Relaxed surfaces of KCs11Mg2Ge16 (P21)

Miller indices refer to the conventional cell with roughly a = 13.6 Å, b = 13.7 Å, c = 13.6 Å, beta = 89.9°. A slab's termination, or an adsorbate's site, needn't be the most stable one. Unless it was free, the lattice is the bulk crystal's, which may come from another functional.

A (111) slab (44 Cs, 64 Ge, 4 K and 8 Mg atoms), relaxed in r2SCAN with the first 64 atoms held:
120
Lattice="19.1784 0 0 9.5725 16.7485 0 0 0 32.8503" pbc="T T F"
Mg 7.278 9.922 12.418
Mg 2.361 1.498 12.489
Mg 12.073 1.556 12.521
Mg 16.744 9.973 12.461
Cs 3.6 5.566 12.619
Cs 14.92 15.308 12.712
Cs 17.517 0.524 12.773
Ge 9.549 0.543 13.092
Ge 18.81 8.232 13.074
Ge 7.781 12.58 13.085
Cs 22.245 10 13.503
Cs 18.977 13.431 13.486
Ge 8.71 7.855 13.588
Ge 14.226 9.798 13.64
Cs 23.623 14.655 13.598
Ge 13.091 3.877 13.717
Ge 7.228 5.851 13.799
Ge 13.254 12.104 13.835
Ge 15.563 3.573 14.058
Ge 6.132 8.076 14.139
Ge 15.726 11.886 14.237
Ge 14.14 1.534 14.345
Ge 1.324 0.425 14.832
Ge 3.836 1.269 14.807
Ge 1.858 3.029 14.761
Cs 9.84 3.697 15.425
Cs 10.231 10.696 15.447
Cs 15.946 7.022 15.476
Ge 21.589 12.635 16.065
Cs 18.726 10.161 16.219
Cs 25.218 11.429 16.199
Cs 20.838 16.457 16.26
Cs 5.195 4.218 16.538
K 18.071 2.833 16.592
Cs 12.871 14.611 16.596
Ge 2.348 1.621 16.786
Cs 7.979 7.334 17.326
Cs 14.248 10.706 17.418
Cs 13.897 3.607 17.453
Ge 20.108 13.119 18.022
Ge 22.686 13.711 18.042
Ge 21.915 11.174 18.08
Ge 8.18 2.577 18.527
Ge 17.921 6.236 18.486
Ge 10.008 12.764 18.551
Ge 10.646 2.338 18.911
Ge 16.897 8.479 18.946
Ge 8.599 10.721 18.897
Ge 9.696 4.639 19.189
Cs 20.906 4.333 19.279
Ge 15.409 6.499 19.288
Ge 11.065 10.442 19.252
Cs 10.092 16.377 19.295
Cs 4.997 0.942 19.399
Ge 16.509 1.723 19.614
Ge 5.105 6.155 19.695
Ge 14.592 13.829 19.831
Cs 25.751 13.768 20.068
Cs 18.587 15.833 20.06
K 20.353 8.71 20.152
Mg 7.172 4.447 20.336
Mg 16.884 4.397 20.292
Mg 21.539 12.721 20.364
Mg 12.073 12.779 20.396
Ge 2.394 1.41 8.16
Cs 6.12 0.971 8.46
Cs 20.157 4.945 8.465
Cs 9.784 15.082 8.488
Cs 23.659 9.252 9.646
Cs 17.503 12.673 9.591
Cs 23.701 16.402 9.665
Ge 2.958 0.034 10.214
Ge 20.046 1.653 10.155
Ge 3.315 2.65 10.167
Ge 9.987 1.518 10.631
Ge 17.819 8.133 10.578
Ge 8.262 11.814 10.554
Ge 20.273 7.862 11.034
Ge 18.143 16.23 11.01
Ge 26.444 14.057 11.085
Ge 19.312 10.155 11.321
Cs 11.238 9.942 11.413
Ge 24.975 12.063 11.418
Ge 20.606 15.962 11.36
Cs 10.13 5.082 11.47
Cs 14.721 6.486 11.58
Ge 6.924 7.246 11.727
Ge 14.658 11.651 11.8
Ge 14.58 2.635 11.939
Cs 18.669 4.604 12.337
Cs 6.514 2.49 12.363
K 10.705 14.345 12.549
Cs 22.823 16.744 20.301
Cs 24.467 9.776 20.449
Cs 17.558 11.794 20.431
Ge 9.264 2.742 20.974
Ge 17.351 7.059 20.979
Ge 9.565 11.734 20.989
Cs 12.756 4.448 21.334
Cs 9.292 7.877 21.321
Cs 14.078 9.249 21.421
Ge 18.3 2.292 21.49
Ge 4.614 4.287 21.52
Ge 13.102 15.108 21.602
Ge 16.833 0.279 21.673
Ge 22.802 6.585 21.69
Ge 15.57 14.876 21.918
Ge 15.747 2.51 22.059
Ge 6.082 6.35 22.18
Ge 14.181 12.811 22.276
Ge 20.915 14.19 22.602
Ge 20.618 11.546 22.663
Ge 23.028 12.631 22.697
Cs 6.459 1.724 23.249
Cs 19.639 5.118 23.203
Cs 9.962 14.749 23.217
K 17.982 13.367 24.029
Cs 23.759 15.869 24.28
Cs 22.986 9.324 24.357
Ge 21.462 12.828 24.679

A (001) slab (22 Cs, 32 Ge, 2 K and 4 Mg atoms), relaxed in r2SCAN with the first 20 atoms held:
60
Lattice="13.5947 0 0 0 13.7101 0 0 0 29.7985" pbc="T T F"
Ge 6.295 9.471 12.492
Ge 0.356 2.522 12.632
Cs 6.109 3.477 13.941
Ge 4.227 9.418 13.92
K 0.687 10.268 13.929
Ge 2.447 2.532 14.029
Ge 1.078 0.431 14.108
Ge 5.738 7.419 14.057
Cs 2.351 6.184 14.809
Cs 4.537 13.056 14.771
Cs 9.145 6.201 15.027
Cs 11.331 13.039 14.99
Ge 7.944 0.564 15.742
Ge 12.604 7.286 15.69
Ge 11.235 9.387 15.77
Ge 9.455 2.563 15.878
K 12.995 3.413 15.87
Cs 7.573 10.332 15.858
Ge 13.326 9.377 17.167
Ge 7.387 2.616 17.306
Cs 9.027 0.886 8.643
Cs 11.556 7.703 8.818
Ge 7.976 6.376 9.025
Cs 7.369 9.877 9.04
Ge 12.562 13.11 9.072
Cs 13.076 2.938 9.152
Ge 9.615 4.512 9.194
Ge 10.855 11.304 9.193
Ge 7.481 4.286 10.523
Cs 3.739 4.382 10.695
Ge 12.865 11.08 10.711
Cs 3.015 11.256 10.695
Ge 10.94 12.814 11.206
Ge 9.41 5.935 11.266
Mg 6.843 6.864 11.53
Mg 13.524 13.654 11.625
Ge 2.468 1.099 11.947
Ge 4.266 7.898 11.894
Cs 10.24 2.519 12.381
Cs 10.026 9.411 12.378
Cs 3.656 2.556 17.421
Cs 3.442 9.374 17.418
Ge 9.415 1.042 17.904
Ge 11.214 7.954 17.852
Mg 0.158 6.799 18.174
Mg 6.839 0.009 18.269
Ge 4.272 12.79 18.533
Ge 2.742 5.959 18.592
Ge 0.817 4.225 19.088
Cs 10.667 4.401 19.104
Cs 9.943 11.237 19.104
Ge 6.201 11.141 19.275
Ge 2.827 4.449 20.606
Cs 0.606 9.794 20.647
Ge 4.067 11.367 20.604
Ge 1.12 6.255 20.726
Cs 6.313 3.022 20.759
Ge 5.706 13.231 20.774
Cs 2.126 0.848 20.98
Cs 4.655 7.742 21.156

A (111) slab (44 Cs, 64 Ge, 4 K and 8 Mg atoms), relaxed in r2SCAN with the first 70 atoms held:
120
Lattice="19.1784 0 0 9.5725 16.7485 0 0 0 33.5178" pbc="T T F"
Mg 7.278 9.922 12.418
Mg 2.361 1.498 12.489
Mg 12.073 1.556 12.521
Mg 16.744 9.973 12.461
Cs 3.6 5.566 12.619
Cs 14.92 15.308 12.712
Cs 17.517 0.524 12.773
Ge 9.549 0.543 13.092
Ge 18.81 8.232 13.074
Ge 7.781 12.58 13.085
Cs 22.245 10 13.503
Cs 18.977 13.431 13.486
Ge 8.71 7.855 13.588
Ge 14.226 9.798 13.64
Cs 23.623 14.655 13.598
Ge 13.091 3.877 13.717
Ge 7.228 5.851 13.799
Ge 13.254 12.104 13.835
Ge 15.563 3.573 14.058
Ge 6.132 8.076 14.139
Ge 15.726 11.886 14.237
Ge 14.14 1.534 14.345
Ge 1.324 0.425 14.832
Ge 3.836 1.269 14.807
Ge 1.858 3.029 14.761
Cs 9.84 3.697 15.425
Cs 10.231 10.696 15.447
Cs 15.946 7.022 15.476
Ge 21.589 12.635 16.065
Cs 18.726 10.161 16.219
Cs 25.218 11.429 16.199
Cs 20.838 16.457 16.26
Cs 5.195 4.218 16.538
K 18.071 2.833 16.592
Cs 12.871 14.611 16.596
Ge 2.348 1.621 16.786
Cs 7.979 7.334 17.326
Cs 14.248 10.706 17.418
Cs 13.897 3.607 17.453
Ge 20.108 13.119 18.022
Ge 22.686 13.711 18.042
Ge 21.915 11.174 18.08
Ge 8.18 2.577 18.527
Ge 17.921 6.236 18.486
Ge 10.008 12.764 18.551
Ge 10.646 2.338 18.911
Ge 16.897 8.479 18.946
Ge 8.599 10.721 18.897
Ge 9.696 4.639 19.189
Cs 20.906 4.333 19.279
Ge 15.409 6.499 19.288
Ge 11.065 10.442 19.252
Cs 10.092 16.377 19.295
Cs 4.997 0.942 19.399
Ge 16.509 1.723 19.614
Ge 5.105 6.155 19.695
Ge 14.592 13.829 19.831
Cs 25.751 13.768 20.068
Cs 18.587 15.833 20.06
K 20.353 8.71 20.152
Mg 7.172 4.447 20.336
Mg 16.884 4.397 20.292
Mg 21.539 12.721 20.364
Mg 12.073 12.779 20.396
Cs 13.206 0.041 20.494
Cs 24.526 9.783 20.587
Cs 17.517 11.747 20.648
Ge 9.238 2.707 20.949
Ge 17.387 7.054 20.959
Ge 9.549 11.766 20.967
Ge 2.443 1.416 8.181
Cs 6.142 0.931 8.436
Cs 20.596 5.123 8.426
Cs 9.763 15.123 8.464
Cs 17.54 12.614 9.535
Cs 23.689 16.328 9.632
Ge 20.086 1.718 10.149
Ge 2.95 0.016 10.232
Ge 3.397 2.612 10.2
Ge 9.996 1.505 10.632
Ge 17.772 8.154 10.598
Ge 8.397 11.899 10.612
Ge 20.229 7.883 11.013
Ge 18.157 16.214 11.012
Ge 26.448 14.085 11.091
Ge 25.032 12.042 11.326
Cs 10.089 5.101 11.434
Cs 11.251 9.894 11.394
Ge 19.289 10.167 11.366
Ge 20.619 15.956 11.385
Cs 14.697 6.489 11.552
Ge 6.906 7.263 11.734
Ge 14.656 11.654 11.808
Ge 14.58 2.627 11.944
Cs 18.646 4.619 12.234
Cs 6.533 2.502 12.345
K 10.711 14.306 12.479
Cs 12.751 4.44 21.31
Cs 9.284 7.857 21.294
Cs 14.037 9.129 21.382
Ge 18.301 2.271 21.504
Ge 4.603 4.274 21.507
Ge 16.787 0.286 21.67
Ge 22.811 6.577 21.704
Ge 13.087 15.035 21.653
Ge 15.574 14.843 21.95
Ge 15.758 2.533 22.073
Ge 6.088 6.317 22.196
Ge 14.221 12.711 22.192
Ge 21.027 14.202 22.637
Ge 20.696 11.566 22.713
Ge 23.106 12.631 22.706
Cs 9.69 14.775 23.049
Cs 19.632 5.116 23.191
Cs 6.65 2.011 23.351
K 18.254 13.481 24.174
Cs 22.992 9.292 24.39
Cs 23.826 15.865 24.359
Ge 21.588 12.836 24.721
Cs 13.776 14.53 25.142

A (11-1) slab (44 Cs, 64 Ge, 4 K and 8 Mg atoms), relaxed in r2SCAN with the first 67 atoms held:
120
Lattice="19.24 0 0 -9.6034 16.7308 0 0 0 33.3359" pbc="T T F"
Mg 7.256 12.666 12.402
Mg 11.984 4.235 12.496
Mg -2.358 12.541 12.465
Cs 10.84 8.318 12.625
Cs 9.003 1.163 12.754
Cs 16.145 3.213 12.764
Ge 4.825 3.163 13.001
Ge 6.903 15.369 13.049
Ge -4.505 10.887 13.05
Ge 1.378 6.636 13.41
Cs 11.376 12.719 13.433
Cs -4.585 16.043 13.398
Cs 0.481 0.675 13.497
Ge 5.751 10.605 13.478
Ge 0.175 12.328 13.586
Ge -1.089 6.367 13.814
Ge 7.205 8.589 13.79
Ge 1.089 14.635 13.953
Ge 0.326 4.345 14.219
Ge 8.301 10.807 14.184
Ge -1.378 14.348 14.344
Ge 10.475 3.895 14.778
Ge 12.337 5.77 14.814
Ge 13.045 3.228 14.868
Cs 4.585 6.329 15.327
Cs 4.285 13.428 15.347
Cs -1.572 9.715 15.398
Ge -7.205 15.375 16.048
Cs 3.194 2.399 16.203
Cs -4.398 12.795 16.241
Cs 8.4 14.187 16.194
Cs 15.617 5.625 16.523
Cs 11.175 0.541 16.554
Cs 9.122 6.889 16.573
Ge 11.878 4.31 16.808
Cs 0.6 6.359 17.286
Cs 6.41 10.023 17.264
K 0.229 13.377 17.288
Ge -5.751 15.773 18.049
Ge -8.301 16.506 17.996
Ge -7.661 13.941 18.054
Ge 6.266 5.148 18.536
Ge -3.442 9.053 18.501
Ge 4.505 15.468 18.461
Ge 3.776 4.996 18.821
Ge 5.827 13.373 18.806
Ge -2.275 11.246 18.852
Ge 3.337 13.157 19.046
Ge 4.779 7.276 19.08
Cs 14.002 2.39 19.159
Cs 12.698 7.071 19.208
Ge -0.871 9.197 19.159
K 9.374 3.572 19.346
Ge -1.976 4.485 19.613
Ge -0.175 16.466 19.63
Ge 9.278 8.826 19.773
Cs 7.864 16.456 20.05
Cs 5.319 1.766 20.06
Cs -6.013 11.43 20.185
Mg 2.358 15.486 20.215
Mg 7.246 7.045 20.323
Mg -2.381 7.17 20.26
Mg -7.256 15.469 20.354
Cs 1.204 2.822 20.483
Cs 9.003 12.398 20.612
Cs -3.095 14.448 20.622
Ge 4.825 14.398 20.858
Ge 12.063 4.208 8.185
Cs 14.668 1.458 8.4
Cs 8.292 3.759 8.427
Cs 13.605 7.63 8.415
Cs 9.998 11.939 9.5
Cs -3.076 15.324 9.51
Ge 11.431 2.812 10.186
Ge 13.535 4.409 10.235
Ge 11.115 5.45 10.17
Ge 4.657 4.23 10.579
Ge -3.393 10.673 10.622
Ge 6.198 14.517 10.611
Ge 5.931 2.119 10.953
Ge -5.878 10.506 10.958
Ge 7.316 16.729 10.958
Ge 3.437 1.919 11.109
Ge -4.857 12.772 11.236
Cs 4.354 7.815 11.326
Ge 8.751 14.721 11.317
Cs 3.169 12.576 11.37
Ge -0.152 5.27 11.742
K -0.541 9.035 11.694
Ge 7.615 9.978 11.737
Ge -0.305 14.297 11.901
Mg 2.35 4.23 12.209
Cs 13.242 0.234 12.335
Cs 7.922 5.192 12.344
Cs 14.856 7.265 12.369
Ge 5.062 5.437 20.935
Ge -2.68 9.883 20.936
Ge 10.932 1.192 21.243
Cs 1.624 7.157 21.21
Cs 5.015 10.532 21.153
Ge 15.327 5.075 21.315
Cs 0.488 12.045 21.282
Ge 9.738 6.861 21.476
Ge 8.472 0.872 21.672
Ge 16.773 3.065 21.665
Ge 10.733 9.162 21.809
Ge -1.41 5.294 22.119
Ge 8.218 8.94 22.178
Ge 0.36 15.661 22.158
Ge 2.96 0.235 22.645
Ge -6.304 14.364 22.722
Ge -8.743 15.377 22.696
Cs 13.942 0.697 23.065
Cs 7.754 4.177 23.057
Cs 14.579 7.917 23.285
Cs 0.028 1.861 24.319
Cs -3.501 16.112 24.379
Cs 10.696 12.225 24.528
K 9.903 7.684 24.682
Ge -7.228 15.638 24.714
